Relaxed point defects in Y2HfN3 (Immm)

Each is one defect in a periodic cell, named by the atoms that it adds and removes. Nearby atoms may have rearranged, and its site needn't be the most stable one. Unless it was free, the lattice is the bulk crystal's, which may come from another functional.

One interstitial H atom (HHf6N18Y12), relaxed in r2SCAN with the lattice free:
37
Lattice="0 -4.7785 10.1521 -5.0285 -7.1677 15.2282 0 -9.5389 0.0085" pbc="T T T"
Y -0.017 -9.551 3.392
Hf -1.675 -11.918 5.099
N -1.675 -9.745 5.168
N -0.019 -7.184 6.603
Y -1.675 -7.187 8.441
Y -1.675 -11.963 8.471
N -1.675 -9.57 8.62
N -1.675 -4.806 8.592
Hf 0 -9.569 10.143
N -3.34 -7.172 10.14
N -0.009 -7.172 10.14
Hf -3.339 -4.817 10.145
Hf -0.01 -4.817 10.145
N -3.348 -11.956 10.155
N -0.002 -11.956 10.155
N -1.675 -14.398 11.618
N -1.675 -9.581 11.699
Y -1.675 -7.19 11.839
Y -1.675 -11.976 11.865
Y -3.332 -14.329 13.544
Y -3.36 -9.571 13.534
H -1.675 -13.097 13.611
N -3.499 -11.879 13.683
N -3.353 -7.182 13.679
Hf -1.675 -11.956 15.187
N -1.675 -9.635 15.219
N -3.352 -16.749 16.792
N -3.33 -11.962 16.755
Y -3.352 -14.358 16.93
Y -3.356 -9.582 16.911
Y -5.017 -11.961 18.61
N -4.879 -14.268 18.759
N -5.024 -9.571 18.756
Hf -3.35 -14.348 20.295
N -5.026 -19.138 21.868
Y -5.026 -16.747 22.006
Y -5.022 -11.971 21.987

One interstitial O atom (Hf12N36OY24), relaxed in r2SCAN with the lattice free:
73
Lattice="0 -9.5686 -0.0071 -10.0777 4.7843 0.0035 0 4.7768 -10.161" pbc="T T T"
Hf -6.696 -0.002 -10.145
Hf -3.38 4.782 -10.142
N -4.989 -0.001 -8.633
N -1.679 -0.002 -8.629
N -8.075 0.168 -8.601
O 0.001 3.675 -8.587
N -8.397 4.782 -8.625
N -5.087 4.783 -8.629
N -2.001 4.952 -8.597
Y -5.051 -2.387 -8.476
Y -1.71 -2.39 -8.466
Y -8.366 2.394 -8.462
Y -5.025 2.398 -8.473
Y -1.684 2.396 -8.495
Y -8.392 7.18 -8.491
Y 0.001 -4.787 -6.77
Y -6.693 0.001 -6.772
Y -3.355 -0.002 -6.773
Y 0.001 -0.007 -6.772
Y -6.721 4.782 -6.769
Y -3.383 4.786 -6.768
N -6.727 -2.4 -6.632
N -3.371 -2.382 -6.62
N 0.001 -2.398 -6.63
N -6.705 2.403 -6.616
N -3.349 2.384 -6.628
N 0.001 2.279 -6.463
N -5.054 -4.774 -5.077
N -1.679 -4.803 -5.094
Hf -8.41 -2.403 -5.082
Hf -5.04 -2.409 -5.082
Hf -1.687 -2.379 -5.081
N -8.397 -0.019 -5.09
N -5.022 0.011 -5.074
N -1.681 -0.044 -5.074
Hf -8.389 2.405 -5.078
Hf -5.036 2.375 -5.078
Hf -1.666 2.381 -5.079
N -8.395 4.741 -5.071
N 0.001 -2.409 -3.557
N 0.001 -7.192 -3.513
N -6.712 -2.401 -3.533
N -3.357 -2.399 -3.547
N -6.719 2.386 -3.544
N -3.364 2.383 -3.529
Y -6.714 -4.788 -3.391
Y -3.359 -4.795 -3.404
Y 0.001 -4.807 -3.406
Y -6.717 -0.01 -3.401
Y -3.362 -0.003 -3.387
Y 0.001 -0.024 -3.384
Y -1.697 -7.182 -1.713
Y -8.379 -2.398 -1.71
Y -5.03 -2.393 -1.71
Y -1.686 -2.421 -1.713
Y -8.39 2.363 -1.71
Y -5.046 2.391 -1.706
N -5.011 -4.781 -1.564
N -1.695 -4.824 -1.58
N -8.381 -0.04 -1.577
N -5.065 0.003 -1.56
N -8.426 -4.793 -1.528
N -1.65 -0.009 -1.525
N 0.001 -2.721 -0.215
Hf 0.001 -9.476 -0.035
N 0.001 -7.273 -0.008
N -3.383 -7.111 -0.017
Hf -3.368 -4.82 -0.024
Hf 0.001 -4.757 -0.043
N -3.362 -2.368 -0.008
N -6.693 -2.326 -0.014
Hf -6.708 -0.036 -0.021
N -6.714 2.417 -0.004

One interstitial C atom (CHf12N36Y24), relaxed in r2SCAN with the lattice free:
73
Lattice="0 -9.644 0 -10.0311 4.822 0 0 -4.8221 -10.1154" pbc="T T T"
N -8.365 -9.661 -8.587
N -5.026 -9.662 -8.609
N -1.671 -9.654 -8.607
N -8.348 -4.84 -8.609
N -5.009 -4.839 -8.587
N -1.671 -4.831 -8.571
Y -1.671 -12.057 -8.453
Y -1.671 -7.252 -8.445
Y -8.361 -7.248 -8.441
Y -5.014 -7.246 -8.441
Y -8.359 -2.424 -8.441
Y -5.012 -2.426 -8.441
Y -3.375 -9.653 -6.8
Y -9.998 -4.831 -6.8
Y -6.662 -4.836 -6.768
Y -6.711 -0.014 -6.768
N -3.412 -7.33 -6.661
Y -3.327 -4.839 -6.737
Y -0.015 -4.839 -6.737
N -9.962 -2.508 -6.661
N -9.984 -7.178 -6.648
N -6.689 -7.247 -6.606
N -6.684 -2.425 -6.606
N -3.389 -2.356 -6.648
N -1.671 -9.677 -5.075
Hf -1.671 -7.422 -5.075
Hf -5.025 -7.301 -5.075
Hf -8.346 -7.212 -5.075
C -1.671 -5.461 -5.075
N -8.334 -4.826 -5.075
N -4.998 -4.815 -5.075
N -1.671 -4.162 -5.075
Hf -8.348 -2.479 -5.075
Hf -5.027 -2.39 -5.075
Hf -1.671 -2.208 -5.075
N -8.375 0.007 -5.075
N -5.04 -0.004 -5.075
N -3.412 -7.33 -3.489
N -6.689 -7.247 -3.544
N -9.962 -2.508 -3.489
N -6.684 -2.425 -3.544
N -3.389 -2.356 -3.502
N -9.984 2.466 -3.502
Y -6.662 -4.836 -3.382
Y -3.327 -4.839 -3.413
Y -0.015 -4.839 -3.413
Y -6.711 -0.014 -3.382
Y -9.998 -4.831 -3.35
Y -3.375 -0.009 -3.35
Y -1.671 -7.252 -1.706
Y -5.014 -7.246 -1.709
Y -8.359 -2.424 -1.709
Y -5.012 -2.426 -1.709
Y -1.671 -2.413 -1.697
Y -8.361 2.396 -1.709
N -5.009 -4.839 -1.563
N -1.671 -4.831 -1.579
N -8.365 -0.017 -1.563
N -8.348 -4.84 -1.541
N -5.026 -0.018 -1.541
N -1.671 -0.01 -1.543
N -3.336 -7.236 -0.018
N -0.006 -7.236 -0.018
Hf -6.687 -4.803 -0.017
Hf -3.344 -4.842 -0.031
N -6.687 -2.475 -0.017
N -3.336 -2.414 -0.016
N -0.006 -2.414 -0.016
Hf -10.029 -0.02 -0.031
Hf -6.687 0.019 -0.017
Hf -3.344 -0.02 -0.004
N -6.687 2.347 -0.017
Hf -10.029 4.802 -0.004

One interstitial F atom (FHf12N36Y24), relaxed in r2SCAN with the lattice free:
73
Lattice="0 -9.5618 -0.0011 -10.0709 4.7809 0.0006 0 4.7797 -10.1626" pbc="T T T"
N -3.349 2.393 -10.153
N -6.705 7.174 -10.152
Hf -6.691 0.014 -10.131
Hf -3.364 4.795 -10.13
N -5.001 0 -8.621
N -1.68 -0.002 -8.615
N -8.13 0.136 -8.601
N -8.374 4.779 -8.615
N -5.054 4.781 -8.62
N -1.925 4.917 -8.6
Y -5.032 -2.386 -8.462
Y -5.023 2.394 -8.461
Y -1.72 2.351 -8.478
Y -8.335 7.132 -8.478
F -10.063 8.422 -8.547
Y -1.696 -2.389 -8.45
Y -8.358 2.392 -8.449
Y -3.365 -4.781 -6.766
Y -6.69 0 -6.765
Y -3.354 -0.01 -6.76
Y -10.063 4.772 -6.763
Y -6.701 4.771 -6.759
Y -10.063 0.024 -6.71
N -6.717 -2.403 -6.629
N -3.359 -2.386 -6.611
N -10.063 2.385 -6.612
N -6.696 2.395 -6.61
N -3.338 2.378 -6.629
N -10.063 7.081 -6.486
N -5.037 -4.774 -5.067
N -1.665 -4.784 -5.078
Hf -8.397 -2.415 -5.072
Hf -5.029 -2.406 -5.07
Hf -1.681 -2.376 -5.065
N -8.389 -0.003 -5.077
N -5.018 0.007 -5.066
N -1.673 -0.027 -5.065
Hf -8.374 2.405 -5.065
Hf -5.026 2.375 -5.069
Hf -1.657 2.366 -5.071
N -8.381 4.753 -5.064
N -10.063 -2.402 -3.514
N -6.702 -2.399 -3.527
N -3.345 -2.395 -3.531
N -10.063 2.38 -3.532
N -6.71 2.386 -3.53
N -3.353 2.382 -3.526
Y -6.7 -4.784 -3.376
Y -3.35 -4.789 -3.39
Y -10.063 -0.015 -3.382
Y -6.705 -0.008 -3.39
Y -3.355 -0.003 -3.375
Y -10.063 4.764 -3.377
Y -1.693 -7.17 -1.711
Y -8.362 -2.389 -1.711
Y -5.016 -2.394 -1.697
Y -1.673 -2.415 -1.695
Y -8.382 2.366 -1.694
Y -5.039 2.387 -1.697
N -1.681 -4.811 -1.563
N -8.373 -0.03 -1.562
N -8.424 -4.778 -1.519
N -5.009 -4.782 -1.548
N -5.046 -0.001 -1.548
N -1.631 0.003 -1.519
Hf -10.063 -4.634 -0.059
N -10.063 2.089 -0.15
N -3.369 -7.13 -0.002
Hf -3.363 -4.819 -0.011
N -10.063 -2.485 -0.012
N -6.686 -2.349 -0.001
Hf -10.063 0.026 -0.029
Hf -6.692 -0.038 -0.01

One interstitial Co atom (CoHf12N36Y24), relaxed in r2SCAN with the lattice free:
73
Lattice="-0.0522 9.5968 -0.0002 10.0715 4.7435 0.0001 0.0259 -4.7981 -10.14" pbc="T T T"
Hf 6.708 4.787 -10.132
N 1.708 -0.014 -8.63
N 5.031 -0.004 -8.647
N 8.416 -0.025 -8.616
N 1.64 4.789 -8.601
N 5.034 4.789 -8.604
N 8.4 4.767 -8.615
Y 1.701 -2.428 -8.483
Y 1.686 2.396 -8.476
Y 5.037 2.407 -8.485
Y 8.409 2.376 -8.498
Y 5.007 7.19 -8.464
Y 8.363 7.172 -8.434
Y 0.101 -0.103 -6.854
Y 6.68 0.098 -6.889
Y 3.388 -0.016 -6.78
Y 3.333 4.79 -6.798
Y 6.714 4.791 -6.786
Y 9.997 9.526 -6.752
N 0.146 2.319 -6.664
N 6.713 2.437 -6.652
N 6.564 7.215 -6.683
N 0.044 -2.428 -6.647
N 3.389 2.399 -6.636
N 3.309 7.175 -6.628
N 1.736 -0.106 -5.088
N 5.028 0.141 -5.088
Hf 8.403 2.346 -5.087
Hf 1.823 2.425 -5.087
Hf 5.055 2.372 -5.087
N 8.445 4.641 -5.088
N 1.66 4.73 -5.088
N 5.025 4.852 -5.088
Hf 8.904 6.697 -5.086
Hf 4.986 7.099 -5.088
Hf 1.667 7.197 -5.088
Co 7.388 8.162 -5.09
N 8.286 9.846 -5.087
N 0.146 2.32 -3.51
N 3.389 2.399 -3.539
N 6.713 2.436 -3.522
N -0.008 7.169 -3.528
N 3.309 7.175 -3.547
N 6.567 7.213 -3.492
Y 3.333 4.79 -3.377
Y 6.714 4.79 -3.389
Y 9.997 9.526 -3.423
Y 3.336 9.581 -3.395
Y 0.101 -0.103 -3.32
Y 6.628 9.694 -3.287
Y 1.686 2.397 -1.699
Y 5.037 2.407 -1.69
Y 1.65 7.169 -1.692
Y 5.007 7.19 -1.711
Y 8.363 7.171 -1.741
Y 8.357 11.973 -1.676
N 1.64 4.79 -1.575
N 5.034 4.789 -1.571
N 8.4 4.766 -1.56
N 8.363 9.571 -1.56
N 1.656 9.582 -1.544
N 4.98 9.592 -1.528
Hf 0.003 0.023 -0.003
N 3.36 2.376 -0.013
Hf -0.023 4.822 -0.032
Hf 3.343 4.801 -0.009
Hf 6.708 4.787 -0.043
N 10.057 7.125 -0.034
N 3.335 7.174 -0.022
N 6.706 7.187 -0.035
Hf 3.316 9.599 -0.026
N 10.031 11.923 -0.001
N 6.68 11.985 0

One interstitial B atom (BHf12N36Y24), relaxed in r2SCAN with the lattice free:
73
Lattice="0 -9.6752 0 -10.03 4.8376 0 0 -4.8377 -10.118" pbc="T T T"
N -8.358 -9.69 -8.598
N -5.024 -9.695 -8.615
N -1.671 -9.686 -8.613
N -8.347 -4.857 -8.615
N -5.013 -4.853 -8.598
N -1.671 -4.838 -8.586
Y -1.671 -12.099 -8.456
Y -8.36 -7.269 -8.444
Y -5.011 -7.268 -8.438
Y -1.671 -7.264 -8.422
Y -8.361 -2.43 -8.438
Y -5.012 -2.431 -8.445
Y -3.375 -9.686 -6.798
Y -9.997 -4.848 -6.798
Y -6.672 -4.85 -6.765
Y -3.356 -4.839 -6.766
Y -10.015 -0.002 -6.766
Y -6.699 -0.012 -6.765
N -3.419 -7.365 -6.666
N -9.953 -2.527 -6.666
N -6.69 -7.268 -6.612
N -9.984 -7.21 -6.65
N -6.681 -2.43 -6.612
N -3.388 -2.372 -6.65
N -1.671 -9.727 -5.076
Hf -1.671 -7.525 -5.076
Hf -5.003 -7.283 -5.076
Hf -8.342 -7.226 -5.076
B -1.671 -5.48 -5.076
N -8.335 -4.873 -5.076
N -5.008 -4.853 -5.076
N -1.671 -4.168 -5.076
Hf -8.368 -2.445 -5.076
Hf -5.03 -2.388 -5.076
Hf -1.671 -2.198 -5.076
N -8.364 -0.015 -5.076
N -5.037 -0.035 -5.076
N -3.419 -7.365 -3.487
N -6.69 -7.268 -3.541
N -9.953 -2.527 -3.487
N -6.681 -2.43 -3.541
N -3.388 -2.372 -3.503
N -9.984 2.465 -3.503
Y -9.997 -4.848 -3.355
Y -6.672 -4.85 -3.388
Y -3.356 -4.839 -3.387
Y -10.015 -0.002 -3.387
Y -6.699 -0.012 -3.388
Y -3.375 -0.01 -3.355
Y -5.011 -7.268 -1.715
Y -1.671 -7.264 -1.731
Y -8.361 -2.43 -1.715
Y -5.012 -2.431 -1.708
Y -1.671 -2.423 -1.696
Y -8.36 2.406 -1.708
N -5.013 -4.853 -1.555
N -1.671 -4.838 -1.567
N -8.358 -0.015 -1.555
N -8.347 -4.857 -1.538
N -5.024 -0.02 -1.538
N -1.671 -0.011 -1.54
N -3.337 -7.223 -0.022
N -0.004 -7.223 -0.022
Hf -3.342 -4.88 -0.025
Hf 0 -4.88 -0.025
Hf -6.686 -4.781 -0.017
N -6.686 -2.532 -0.017
N -3.337 -2.385 -0.013
N -0.004 -2.385 -0.013
Hf -3.342 -0.042 -0.009
Hf 0 -0.042 -0.009
Hf -6.686 0.056 -0.017
N -6.686 2.305 -0.017

One interstitial P atom (Hf12N36PY24), relaxed in r2SCAN with the lattice free:
73
Lattice="-0.0298 9.5938 0 10.0527 4.7656 0 0.0149 -4.7969 -10.2321" pbc="T T T"
N 0.049 -2.422 -10.229
N 3.24 -2.199 -10.229
Hf 3.39 -0.057 -10.229
Hf 0.064 0.062 -10.229
Hf 6.77 0.115 -10.229
N 0.079 2.381 -10.229
N 3.405 2.433 -10.229
N 6.766 2.376 -10.229
Hf 6.839 4.625 -10.229
Hf 0.069 4.829 -10.229
Hf 3.567 4.923 -10.229
N 5.4 6.159 -10.229
P 6.732 7.192 -10.229
N 1.704 0.035 -8.671
N 8.461 0.005 -8.651
N 8.461 4.747 -8.664
N 1.724 4.827 -8.684
N 5.039 0.019 -8.645
Y 1.704 -2.383 -8.529
Y 1.754 2.438 -8.549
Y 5.051 2.383 -8.515
Y 8.448 2.363 -8.503
N 5.006 4.625 -8.405
Y 8.525 7.189 -8.414
Y 4.957 7.221 -8.345
Y 0.035 0.006 -6.814
Y 3.374 0.016 -6.807
Y 0.031 4.814 -6.816
Y 3.375 4.786 -6.803
Y 6.717 4.776 -6.814
Y 6.728 9.578 -6.82
N 0.045 -2.386 -6.661
N 3.374 2.387 -6.654
N 6.752 2.373 -6.656
N 0.058 2.408 -6.638
N 3.336 7.207 -6.622
N 6.729 7.185 -6.614
N 1.704 0.027 -5.124
N 5.072 0.007 -5.138
Hf 1.696 2.389 -5.118
Hf 5.072 2.368 -5.141
Hf 8.406 2.38 -5.124
N 1.689 4.824 -5.102
N 5.057 4.804 -5.088
N 8.423 4.776 -5.106
Hf 1.681 7.186 -5.109
Hf 5.057 7.165 -5.085
Hf 8.392 7.176 -5.103
N 8.408 9.573 -5.12
N 0.031 2.411 -3.565
N 3.351 2.41 -3.605
N 6.744 2.388 -3.613
N 0.043 7.204 -3.589
N 3.359 7.184 -3.572
N 6.738 7.17 -3.57
Y 0.046 0.017 -3.41
Y 0.02 4.803 -3.412
Y 3.359 4.813 -3.42
Y 6.743 4.781 -3.406
Y 3.36 9.583 -3.424
Y 6.702 9.573 -3.413
Y 4.972 2.424 -1.881
N 4.991 9.422 -1.821
Y 8.51 11.986 -1.812
Y 1.689 2.414 -1.697
Y 1.739 7.235 -1.678
Y 5.036 7.18 -1.711
Y 8.433 7.16 -1.723
N 1.689 4.832 -1.556
N 5.024 4.816 -1.582
N 8.447 4.802 -1.575
N 8.446 9.544 -1.562
N 1.709 9.624 -1.542

One interstitial Ni atom (Hf12N36NiY24), relaxed in r2SCAN with the lattice free:
73
Lattice="-0.0429 9.6095 -0.0249 10.0466 4.7596 0.0226 -0.0138 -4.7786 -10.1454" pbc="T T T"
N 9.999 7.183 -10.126
Hf 9.986 9.585 -10.128
N 4.953 0.029 -8.667
N 1.659 0.015 -8.629
N 8.348 0.026 -8.625
N 1.613 4.816 -8.614
N 4.989 4.828 -8.62
N 8.348 4.813 -8.608
Y 1.659 -2.405 -8.47
Y 1.634 2.422 -8.463
Y 8.365 2.425 -8.484
Y 4.962 2.465 -8.512
Y 4.952 7.215 -8.499
Y 8.298 7.221 -8.406
Y 6.55 0.239 -7.01
Y 0.052 -0.056 -6.826
Y 3.335 0.008 -6.777
Y 3.3 4.813 -6.791
Y 6.666 4.803 -6.794
N 6.516 7.181 -6.734
Y 9.943 9.57 -6.73
N 0.017 -2.408 -6.637
N 0.061 2.322 -6.588
N 3.335 2.419 -6.635
N 6.675 2.473 -6.638
N 3.302 7.204 -6.638
Ni 7.403 8.368 -5.536
N 1.708 -0.081 -5.075
N 5.011 0.128 -5.104
Hf 1.748 2.42 -5.088
Hf 5.015 2.395 -5.078
Hf 8.387 2.393 -5.051
N 8.409 4.673 -5.059
N 1.642 4.753 -5.097
N 5.003 4.855 -5.088
Hf 5.002 7.14 -5.111
Hf 1.664 7.236 -5.101
N 8.338 9.889 -5.029
Hf 8.712 6.737 -4.938
N 3.329 7.2 -3.555
N 0.078 2.358 -3.491
N 3.364 2.408 -3.533
N 6.685 2.406 -3.508
N 6.708 7.149 -3.519
N -0.011 7.193 -3.541
Y -0.025 4.825 -3.401
Y 3.331 4.808 -3.391
Y 6.685 4.775 -3.36
Y 3.34 9.6 -3.419
Y 6.655 9.65 -3.367
Y 0.088 -0.089 -3.304
Y 1.684 2.399 -1.69
Y 5.024 2.398 -1.693
Y 1.66 7.195 -1.701
Y 5.014 7.202 -1.727
Y 8.364 7.168 -1.686
Y 8.341 11.985 -1.676
N 1.644 4.804 -1.573
N 5.012 4.793 -1.569
N 1.661 9.601 -1.557
N 4.992 9.6 -1.563
N 8.351 9.583 -1.551
N 8.381 4.762 -1.529
Hf 6.697 4.782 -0.051
N 0.001 2.4 -0.017
N 3.346 2.369 -0.011
Hf -0.017 4.834 -0.022
Hf 3.332 4.818 -0.018
N 3.326 7.189 -0.028
N 6.686 7.228 -0.026
Hf 3.309 9.608 -0.038
Hf 6.68 9.584 -0.015
N 6.667 12.01 -0.012

One interstitial Cl atom (ClHf12N36Y24), relaxed in r2SCAN with the lattice free:
73
Lattice="0 -9.5308 0 -10.1344 4.7654 -0.0529 -0.0534 -4.7654 -10.2393" pbc="T T T"
N -3.442 -11.934 -10.235
Hf -9.808 -9.533 -10.25
Hf -6.685 -9.533 -10.203
Hf -3.427 -9.533 -10.245
N -6.789 -7.152 -10.228
N -10.118 -7.104 -10.217
N -3.442 -7.133 -10.235
Hf -10.141 -4.768 -10.249
Hf -6.853 -4.768 -10.226
N -10.118 -2.432 -10.217
N -6.789 -2.384 -10.228
N -5.098 -9.533 -8.672
N -1.722 -9.533 -8.651
N -8.461 -4.768 -8.674
N -5.093 -4.768 -8.703
N -8.421 -9.533 -8.615
Y -1.709 -11.755 -8.471
Y -1.709 -7.312 -8.471
Y -8.458 -7.135 -8.498
Y -5.096 -7.136 -8.521
Cl -1.704 -4.768 -8.461
Y -8.458 -2.401 -8.498
Y -5.096 -2.4 -8.521
Y -3.442 -9.533 -6.829
Y -10.151 -4.768 -6.818
Y -6.811 -4.768 -6.814
Y -6.781 -0.003 -6.817
N -6.786 -7.144 -6.657
N -3.408 -7.143 -6.657
N -6.786 -2.392 -6.657
N -3.408 -2.393 -6.657
N -0.041 -11.92 -6.621
N -0.041 -7.147 -6.621
Y -3.527 -4.768 -6.643
Y -10.042 -0.003 -6.642
N -5.152 -0.003 -5.153
N -1.729 -9.533 -5.129
Hf -8.471 -7.117 -5.093
Hf -5.141 -7.137 -5.115
Hf -1.738 -7.14 -5.098
N -8.481 -4.768 -5.103
N -5.13 -4.768 -5.068
N -1.719 -4.768 -5.064
Hf -8.471 -2.42 -5.093
Hf -5.141 -2.399 -5.115
Hf -1.738 -2.397 -5.098
N -8.449 -0.003 -5.063
Y -3.495 -9.533 -3.558
N -3.431 -7.127 -3.581
N -3.431 -2.409 -3.581
N -0.031 -7.161 -3.5
N -6.782 -7.147 -3.547
N -6.782 -2.389 -3.547
N -0.031 -2.375 -3.5
Y -0.06 -9.533 -3.435
Y -6.784 -4.768 -3.395
Y -6.803 -0.003 -3.419
Y -3.39 -4.768 -3.347
Y -0.035 -4.768 -3.317
N -2.07 -0.003 -2.03
Y -5.093 -7.134 -1.722
Y -8.428 -2.368 -1.706
Y -5.093 -2.402 -1.722
Y -8.428 2.362 -1.706
Y -1.681 -7.223 -1.632
N -8.408 -4.768 -1.559
Y -1.681 -2.314 -1.632
N -5.16 -0.003 -1.563
N -5.053 -4.768 -1.53
N -1.683 -4.768 -1.516
N -8.435 -0.003 -1.547
N -1.519 -0.003 -0.768
Hf -3.581 -0.003 -0.15
